Relaxed structures: amorphous Ge48Se46S6

A learned potential made each cell by melting and quenching, and DFT then relaxed it at 0 K.

A cell of the glass, with its volume free (48 Ge, 6 S and 46 Se atoms), relaxed in r2SCAN+rVV10:
100
Lattice="13.8187 0 0 0 13.8187 0 0 0 13.8187" pbc="T T T"
Se 8.037 4.416 0.117
Ge 8.734 6.832 0.141
Ge 9.518 12.11 0.317
Ge 12.199 6.017 0.732
Ge 5.948 10.479 0.672
Ge 2.452 2.082 0.766
Ge 13.24 11.52 1.137
Ge 7.197 0.039 1.354
Se 3.991 11.615 1.448
Ge 1.544 4.402 1.48
Se 5.94 8.209 1.549
Se 2.588 7.406 1.685
Se 11.03 10.569 1.68
Se 12.596 0.783 1.756
Se 11.159 4.19 1.794
Ge 0.536 8.497 1.845
S 7.63 11.484 1.82
Ge 13.272 3.06 2.166
Ge 8.407 8.116 2.39
S 12.512 7.413 2.494
Ge 5.051 13.467 2.627
Ge 3.199 1.23 3.021
Se 0.833 10.492 3.108
Se 8.755 0.607 3.167
Ge 4.148 8.514 3.41
Se 8.19 5.915 3.564
Se 4.88 6.137 3.849
Ge 0.845 5.325 3.948
Ge 9.974 11.258 3.983
Se 6.375 2.937 4.157
Se 1.739 13.667 4.314
S 0.128 3.097 4.399
Ge 4.086 2.798 4.744
Se 11.738 13.029 4.78
Se 5.461 12.633 4.905
Ge 3.097 5.065 5.008
Ge 10.394 5.975 4.968
Ge 7.323 0.882 5.152
Se 10.528 3.319 5.169
Se 11.017 9.283 5.295
Se 7.037 8.87 5.595
Ge 0.339 9.973 5.568
Ge 6.9 6.329 5.734
Se 13.515 6.571 5.823
Se 2.782 9.832 5.921
Ge 3.358 13.292 6.021
Ge 9.847 0.252 6.159
Ge 12.634 3.572 6.451
Ge 13.427 12.478 6.567
S 8.805 12.041 6.68
Se 4.07 1.665 6.915
S 9.376 6.095 7.074
Ge 8.922 3.791 7.175
Ge 10.389 10.538 7.169
Se 13.297 1.17 7.341
Se 3.266 5.632 7.33
Ge 1.049 6.379 7.768
Ge 6.909 9.228 7.893
Ge 1.913 12.359 7.882
Ge 11.049 0.987 8.363
Ge 2.624 9.978 8.405
Se 5.81 11.302 8.356
Se 12.161 11.527 8.409
Ge 2.245 2.676 8.59
Se 0.575 8.577 8.681
Se 7.582 0.777 8.823
Se 10.796 3.353 8.866
Se 9.246 9.255 8.924
Se 5.654 7.603 9.034
Se 1.822 0.27 9.627
Se 0.295 5.156 9.627
Ge 7.42 12.411 9.82
Se 4.216 3.478 10.108
Ge 4.406 9.352 10.235
Se 7.718 4.218 10.267
Ge 9.64 11.297 10.382
Ge 11.269 0.738 10.908
Ge 7.244 1.901 10.902
Ge 0.495 7.281 10.974
Se 1.393 10.987 11.037
Ge 3.065 12.762 11.411
Ge 4.772 1.384 11.49
Se 2.992 7.539 11.494
Se 12.844 2.39 11.792
S 6.358 12.674 11.785
Ge 9.796 3.944 11.919
Se 7.39 7.364 12.025
Ge 6.412 10.348 12.042
Ge 6.471 5.16 12.188
Se 12.113 12.666 12.233
Se 9.274 1.418 12.258
Ge 3.929 4.553 12.398
Se 8.913 10.213 12.497
Se 10.887 6.962 12.842
Ge 2.503 9.68 12.874
Ge 13.312 0.616 13.296
Se 0.371 5.421 13.425
Se 0.027 9.391 13.522
Se 1.784 13.688 13.51
Se 4.773 2.451 13.809

A cell of the glass, with its volume free (48 Ge, 6 S and 46 Se atoms), relaxed in r2SCAN+rVV10:
100
Lattice="13.7701 0 0 0 13.7701 0 0 0 13.7701" pbc="T T T"
Ge 8.386 7.638 0.061
Se 13.409 8.335 0.197
Ge 8.001 11.58 0.16
Ge 4.951 9.56 0.267
Ge 4.051 2.323 0.569
Se 12.524 11.849 0.792
Se 12.553 2.078 0.967
S 5.923 1.112 1.135
Se 11.124 5.78 1.082
Ge 10.626 3.471 1.302
Ge 1.931 8.106 1.355
Se 9.251 13.463 1.446
Se 4.503 4.529 1.484
Se 2.311 10.546 1.686
Se 2.185 1.572 2.1
Se 5.595 8.023 2.178
Se 9.198 9.5 2.153
Se 5.931 11.688 2.506
Ge 8.175 5.239 2.665
Ge 0.146 12.873 2.784
Ge 10.382 11.681 2.889
Ge 6.025 3.994 3.208
Ge 7.01 9.629 3.169
Ge 5.913 1.504 3.305
Se 9.682 3.32 3.47
Se 1.998 6.445 3.653
Se 11.985 0.36 3.87
Ge 3.545 1.119 3.933
Se 13.219 3.946 3.901
Ge 2.172 10.405 4.063
Ge 6.652 13.077 4.337
Se 11.563 7.297 4.419
Se 13.541 10.802 4.362
Se 7.668 6.516 4.77
Ge 0.057 1.662 5.033
Se 8.806 12.124 5.048
Ge 3.147 12.644 4.96
Ge 1.325 4.712 5.183
Se 4.799 4.629 5.283
Ge 1.949 8.23 5.29
Ge 8.069 9.759 5.43
Ge 9.57 7.751 5.602
Ge 3.069 2.843 5.716
Ge 11.683 4.471 5.831
Ge 10.625 0.673 6.238
S 3.967 8.237 6.24
Se 5.232 12.511 6.203
Ge 13.283 7.832 6.257
Ge 7.008 4.449 6.544
Ge 0.002 11.677 6.666
Se 1.655 13.35 6.678
Se 12.435 2.234 7.095
Se 0.067 5.555 7.1
Se 10.742 10.402 7.392
Se 6.815 9.703 7.456
Ge 11.698 12.578 7.551
Se 9.74 6.986 7.874
S 5.904 2.582 8.009
Ge 3.5 7 8.138
Se 0.88 10.028 8.097
Ge 3.611 2.383 8.168
Se 6.056 6.037 8.285
Se 8.693 13.635 8.408
Ge 12.432 8.879 8.489
Ge 7.693 7.855 8.847
Ge 5.913 0.024 9.039
S 3.434 0.423 9.257
Se 2.407 3.854 9.545
Se 3.981 9.063 9.542
Ge 8.373 11.312 9.519
Se 8.883 3.629 9.643
Ge 0.668 1.915 9.728
Se 12.427 12.942 9.822
Ge 6.295 3.805 10.065
S 6.126 11.66 10.335
Se 0.814 7.194 10.381
Ge 9.287 1.004 10.532
Ge 11.554 10.737 10.595
Se 12.537 3.405 10.766
Ge 6.224 7.619 11.063
Se 6.795 1.261 11.294
Ge 2.454 8.688 11.28
Ge 3.743 1.586 11.775
Ge 9.259 4.461 11.863
Se 1.738 10.842 11.944
Se 9.633 11.894 11.889
Se 10.161 8.146 12.06
Se 1.21 1.109 12.2
Ge 6.272 12.828 12.34
Se 7.236 5.601 12.415
Ge 13.544 6.451 12.378
Ge 11.1 6.039 12.458
S 6.984 9.196 12.638
Ge 13.229 10.435 12.604
Ge 13.647 2.996 12.775
Se 3.955 13.082 12.769
Se 3.547 7.556 13.127
Ge 11.037 13.681 13.373
Se 9.002 2.724 13.497
Se 1.134 4.876 13.546

A cell of the glass, with its volume free (48 Ge, 6 S and 46 Se atoms), relaxed in r2SCAN+rVV10:
100
Lattice="13.8723 0 0 0 13.8723 0 0 0 13.8723" pbc="T T T"
Se 9.751 2.475 0.412
Se 9.989 12.187 0.602
Se 6.611 0.022 0.659
Se 12.399 9.132 0.666
Ge 0.698 1.667 0.801
Se 9.831 6.271 0.817
Ge 3.603 8.381 0.751
Se 6.559 3.817 1.327
Se 13.609 5.412 1.404
Se 12.495 0.644 1.501
Ge 7.326 7.801 1.596
Ge 8.85 4.285 1.731
Se 5.486 9.75 1.711
Ge 2.084 5.18 1.916
Se 1.359 11.635 2.236
Ge 1.916 2.732 2.609
Se 3.714 1.122 2.838
Ge 13.281 12.814 2.963
Ge 12.992 7.106 3.14
Ge 10.394 6.888 3.161
Se 8.883 8.753 3.34
Se 5.166 6.444 3.372
Se 11.586 11.343 3.64
Ge 8.183 12.675 3.777
Ge 2.538 13.14 3.765
S 9.83 0.606 4.015
Se 9.335 4.757 3.994
Se 2.511 8.665 4.03
Ge 5.107 8.968 4.069
Ge 2.817 6.173 4.204
Ge 0.052 2.568 4.321
Ge 13.258 9.609 4.521
Se 0.466 0.069 4.817
Se 6.455 0.269 5.01
Se 13.492 5.52 5.002
Se 3.941 11.909 5.223
Ge 8.348 1.987 5.329
Ge 6.515 6.138 5.46
Se 2.064 2.729 5.871
Se 5.135 4.059 5.853
Ge 10.684 13.27 5.944
Se 11.422 8.65 6.019
Se 8.841 11.546 6.027
Ge 2.635 10.047 6.173
S 0.521 10.921 6.367
Ge 2.974 5.184 6.696
Ge 12.688 6.799 6.795
Se 12.279 1.872 7.176
Ge 7.356 13.259 7.162
Se 4.749 7.155 7.257
Se 9.217 1.004 7.546
Se 6.043 10.307 7.461
Ge 0.713 2.174 7.728
Ge 6.532 3.295 7.818
Se 10.841 5.635 7.943
S 5.205 1.421 8.027
Se 0.618 7.573 8.099
Ge 13.276 9.76 8.21
Ge 4.022 9.345 8.321
Se 1.82 0.257 8.505
Ge 6.834 6.414 8.57
Ge 11.955 3.657 8.742
Ge 13.662 12.757 8.889
Se 0.362 4.022 9.231
Ge 6.982 11.78 9.231
Ge 3.326 4.549 9.521
Se 1.37 10.87 9.623
S 5.65 4.665 9.763
Ge 10.845 8.01 9.78
Ge 8.677 3.792 9.943
Ge 5.274 0.999 10.231
S 6.821 8.002 10.233
Se 4.907 12.571 10.392
Se 10.87 2.742 10.633
Ge 3.339 2.395 10.894
Ge 4.182 7.772 11.119
Se 13.079 13.825 11.149
Ge 7.406 1.928 11.197
Se 8.896 0.047 11.318
Se 12.338 6.662 11.288
Ge 8.797 7.498 11.257
Se 11.363 10.311 11.268
Se 2.241 5.875 11.365
Ge 1.131 1.384 11.594
S 8.653 5.256 11.896
Ge 1.08 10.468 11.985
Ge 13.066 8.791 12.234
Se 7.112 10.628 12.282
Se 3.394 9.861 12.508
Ge 10.905 4.659 12.655
Se 0.012 3.093 12.905
Ge 8.068 12.626 13.143
Se 4.003 2.888 13.15
Ge 13.653 12.406 13.235
Se 5.132 6.725 13.311
Ge 8.322 8.804 13.338
Ge 3.247 5.152 13.449
Se 1.939 13.791 13.439
Ge 10.414 10.054 13.552
Ge 7.376 2.141 13.683

A cell of the glass, with its volume free (48 Ge, 6 S and 46 Se atoms), relaxed in r2SCAN+rVV10:
100
Lattice="13.8268 0 0 0 13.8268 0 0 0 13.8268" pbc="T T T"
Se 4.306 0.444 0.25
Ge 1.459 10.541 0.155
Se 6.795 8.943 0.301
Se 10.045 7.729 0.373
Ge 4.703 5.747 0.568
Ge 4.881 11.975 0.591
Ge 11.076 3.142 0.664
Ge 8.456 11.004 0.767
S 12.667 5.008 0.868
Se 5.689 3.588 0.955
Se 2.418 5.047 1.156
Ge 13.474 9.221 1.175
Se 9.796 13.705 1.244
Se 13.077 1.889 1.62
Ge 11.35 10.558 1.756
Se 2.763 11.61 1.995
Ge 7.57 0.673 2.077
Ge 3.037 9.156 2.297
Se 6.618 12.048 2.283
Ge 3.813 3.357 2.657
Ge 5.506 6.607 2.747
Se 7.842 6.569 2.842
Ge 11.458 0.429 3.014
Ge 11.64 5.723 2.995
Se 0.961 8.284 3.018
Se 13.032 12.192 3.033
Se 10.245 3.609 3.068
Ge 7.666 4.132 3.308
Se 4.925 8.79 3.586
Se 10.975 9.275 3.918
S 4.636 5.043 4.082
Ge 0.915 2.455 4.425
Se 8.155 0.754 4.572
Se 13.262 4.561 4.564
Ge 8.473 11.996 4.867
Ge 12.252 10.959 4.96
Ge 1.487 5.849 5.188
Ge 5.765 0.195 5.28
Ge 11.075 1.001 5.823
Se 7.589 4.569 5.901
S 2.359 10.156 5.907
S 13.486 1.1 6.026
S 10.628 6.028 6.221
Se 2.208 3.609 6.308
Ge 9.912 3.717 6.341
Ge 0.153 9.796 6.398
Se 6.539 11.991 6.372
Se 10.826 12.34 6.35
Ge 8.488 9.371 6.498
Ge 8.475 6.727 6.616
Ge 0.048 7.322 6.844
Se 5.055 7.673 6.935
Se 6.011 1.966 7.182
Se 2.905 13.721 7.353
Se 10.721 9.173 7.548
Ge 3.165 8.976 7.641
Ge 0.741 2.164 7.91
Ge 11.79 6.811 8.169
Se 12.924 4.103 8.368
Se 13.745 11.407 8.362
Ge 10.728 1.166 8.458
Ge 4.396 1.179 8.726
Se 1.61 7.559 8.699
Se 9.63 3.322 8.9
Se 7.527 9.775 8.942
Se 8.024 6.137 8.999
Ge 6.271 7.717 8.981
Ge 2.148 12.144 8.984
Se 8.634 13.72 9.172
Se 3.829 10.504 9.345
Ge 7.429 2.15 9.401
Se 3.351 3.124 9.596
Ge 12.854 0.501 9.755
Ge 9.645 8.586 9.815
Ge 13.269 9.689 10.408
Se 5.391 13.557 10.357
Ge 13.059 4.16 10.717
Se 4.773 7.457 10.798
Se 11.008 10.547 11.122
Se 1.985 13.181 11.14
Ge 11.393 12.944 11.342
Se 1.229 5.175 11.405
Se 11.056 5.305 11.402
S 12.813 2.064 11.642
Ge 8.954 13.586 11.634
Ge 4.228 3.336 11.828
Ge 5.478 5.517 12.049
Ge 0.495 11.509 11.959
Ge 5.541 1.268 12.182
Se 7.72 11.642 12.241
Ge 8.307 7.905 12.365
Se 7.893 1.722 12.574
Se 7.763 5.457 12.556
Ge 5.204 10.147 12.605
Ge 2.01 3.545 13.038
Se 13.741 7.901 12.967
Ge 0.596 1.257 13.319
Ge 11.819 6.547 13.256
Se 12.712 12.678 13.37
Se 3.179 8.784 13.708

A cell of the glass, with its volume free (48 Ge, 6 S and 46 Se atoms), relaxed in r2SCAN+rVV10:
100
Lattice="13.7942 0 0 0 13.7942 0 0 0 13.7942" pbc="T T T"
S 13.099 0.122 0.037
Ge 0.478 12.002 0.28
Se 1.253 5.588 0.561
Ge 5.675 10.612 1.036
Se 9.525 11.976 1.022
Se 2.919 8.923 1.085
Ge 7.144 12.814 1.294
Se 10.313 1.762 1.508
Ge 1.529 3.32 1.476
Ge 4.955 5.569 1.742
Se 2.255 12.913 1.766
Se 11.521 5.673 1.949
Se 4.096 3.327 2.008
Ge 12.843 7.669 2.048
Ge 12.6 1.096 2.105
Se 6.977 8.769 2.206
Ge 13.029 11.058 2.4
Ge 2.755 10.763 2.604
Ge 3.331 7.206 2.812
Se 11.423 9.376 2.924
S 6.741 0.425 3.052
Se 6.898 5.486 3.181
Ge 0.917 6.849 3.558
S 12.199 12.836 3.59
Se 0.822 4.341 3.736
Ge 5.219 8.529 3.831
Ge 12.292 3.302 3.89
Ge 8.542 1.649 3.993
Se 0.919 10.317 4.037
Se 4.6 10.858 4.046
Ge 4.347 3.303 4.457
Ge 6.806 3.501 4.647
Ge 0.502 13.214 4.773
Se 8.286 11.583 4.922
Se 2.878 1.574 4.971
Se 10.165 6.8 4.99
Ge 4.522 13.515 5.394
Se 3.388 5.356 5.459
Ge 11.534 4.942 5.661
Se 13.228 1.77 5.765
Ge 0.205 7.341 5.985
Ge 8.196 13.788 5.956
Se 6.074 8.239 6.053
S 12.589 9.115 6.295
Ge 5.269 6.077 6.711
Ge 9.176 10.243 6.695
Se 6.9 4.41 6.905
Se 10.038 3.584 6.997
Ge 10.476 8.088 7.004
Ge 5.887 11.199 7.095
S 13.079 5.695 7.236
Se 6.178 0.171 7.333
Se 1.957 8.389 7.308
Se 0.534 12.366 7.341
Ge 11.486 1.747 7.401
Se 11.128 11.564 7.422
Ge 2.94 12.842 7.447
Ge 9.961 13.612 7.723
Se 2.338 2.931 8.071
Ge 13.767 9.973 8.266
Se 7.64 10.292 8.55
Se 3.977 11.11 8.849
Se 4.702 6.508 9.045
Ge 10.486 6.3 9.139
Ge 2.223 6.608 9.101
Ge 2.714 0.822 9.191
S 12.515 2.175 9.341
Ge 0.847 4.359 9.491
Ge 4.669 3.885 9.769
Se 9.324 13.407 10.015
Ge 10.202 11.018 10.118
Se 12.105 7.904 10.205
Ge 11.244 3.881 10.273
Se 4.809 0.979 10.432
Se 8.985 2.791 10.512
Se 8.26 6.807 10.519
Ge 5.495 12.243 10.695
Se 1.26 0.447 11.126
Se 2.141 7.817 11.198
Se 2.603 3.925 11.314
Se 12.23 11.591 11.452
Ge 1.449 11.653 11.515
Ge 11.568 0.19 11.608
Ge 8.113 4.668 11.573
Se 5.863 4.165 12.196
Se 12.421 3.558 12.444
Ge 11.672 7.605 12.481
Ge 3.417 0.72 12.606
Ge 2.816 5.965 12.59
Se 6.731 10.046 12.566
Ge 9.096 10.873 12.571
Se 3.836 12.027 12.578
Ge 7.692 7.668 13.032
Se 7.317 0.513 13.178
Ge 5.221 6.4 13.157
Ge 11.251 5.347 13.402
Ge 9.738 0.288 13.485
Se 9.923 8.785 13.63
Se 13.545 8.454 13.677
Se 8.928 4.947 13.783

A cell of the glass, with its volume free (48 Ge, 6 S and 46 Se atoms), relaxed in r2SCAN+rVV10:
100
Lattice="13.8402 0 0 0 13.8402 0 0 0 13.8402" pbc="T T T"
Se 3.372 8.236 0.331
Se 6.197 2.307 0.623
Se 8.609 7.594 0.625
Ge 3.851 2.139 0.782
S 1.274 13.281 0.797
Ge 9.773 12.539 0.851
Se 2.698 4.24 0.997
Ge 13.572 7.324 1.008
Se 4.951 12.205 1.068
Ge 10.699 1.989 1.306
Se 8.161 10.972 1.459
Se 11.995 11.982 1.564
Se 12.982 1.677 1.719
Ge 10.526 8.88 1.907
Ge 2.997 12.907 2.171
Ge 13.195 4.069 2.254
Ge 8.123 4.782 2.397
Se 9.351 0.408 2.499
Se 10.561 4.033 2.473
Ge 2.119 7.787 2.477
Ge 6.5 0.92 2.66
Se 3.549 1.259 3.01
Se 11.99 7.072 3.029
Se 0.702 9.876 3.104
Se 4.289 4.424 3.897
S 8.486 8.419 3.882
Se 4.21 8.097 4.042
Se 7.783 2.872 4.086
Ge 2.089 11.565 4.071
Se 1.307 5.85 4.449
Ge 8.697 6.22 4.463
Se 10.435 11.323 4.697
Ge 12.616 8.946 4.849
Se 5.693 11.314 4.806
Ge 3.667 10.067 5.222
Se 12.783 13.782 5.249
Ge 6.069 3.982 5.299
Ge 3.453 6.069 5.623
S 13.328 3.554 5.699
Ge 9.126 9.594 5.678
Ge 1.216 13.082 5.947
Ge 5.383 0.004 5.99
Se 6.788 6.155 6.003
Se 2.329 1.279 6.13
Ge 0.107 7.138 6.092
Se 7.923 13.274 6.19
Ge 10.337 5.968 6.386
Ge 7.267 11.005 6.626
Ge 11.351 12.351 6.696
Ge 12.418 1.881 6.792
Se 10.089 2.081 6.78
Se 10.595 8.29 7.034
Ge 12.654 5.227 7.127
Se 5.714 2.568 7.189
Ge 2.714 9.763 7.529
Se 12.819 10.636 7.665
Se 1.687 7.635 7.888
Ge 9.63 0.003 8.048
Ge 1.113 11.682 8.024
Ge 8.652 5.301 8.155
Se 4.473 13.051 8.17
S 2.024 3.829 8.341
Ge 1.985 1.505 8.649
Ge 5.921 11.271 8.677
Se 13.283 1.227 8.842
Ge 6.716 3.928 8.936
Se 5.004 5.694 8.936
Se 4.549 9.366 9.039
Se 8.165 7.391 9.438
Ge 12.667 4.785 9.688
Se 9.66 10.827 9.795
Se 10.132 4.185 9.932
Ge 3.331 4.356 10.042
Se 12.102 7.235 10.005
Ge 10.963 12.9 10.278
Ge 7.496 11.414 10.602
Ge 1.121 11.756 10.573
Ge 10.058 6.47 10.899
Ge 6.049 7.071 10.887
Se 1.421 9.476 11.091
Se 4.421 2.608 11.206
Ge 6.908 2.904 11.261
S 2.2 5.776 11.4
Se 3.054 13.145 11.387
S 7.432 13.375 11.687
Se 13.042 12.4 11.912
Se 0.749 2.213 12.004
Se 6.73 9.71 12.105
Se 6.944 5.192 12.395
Ge 9.629 13.517 12.375
Ge 4.203 11.22 12.793
Se 10.039 2.024 12.85
Ge 1.349 4.335 12.889
Ge 2.297 0.8 13.163
Ge 9.321 5.589 13.159
Ge 8.937 9.775 13.214
Se 11.987 8.646 13.43
Ge 2.077 10.058 13.383
Se 13.025 5.136 13.6
Ge 13.31 10.697 13.792
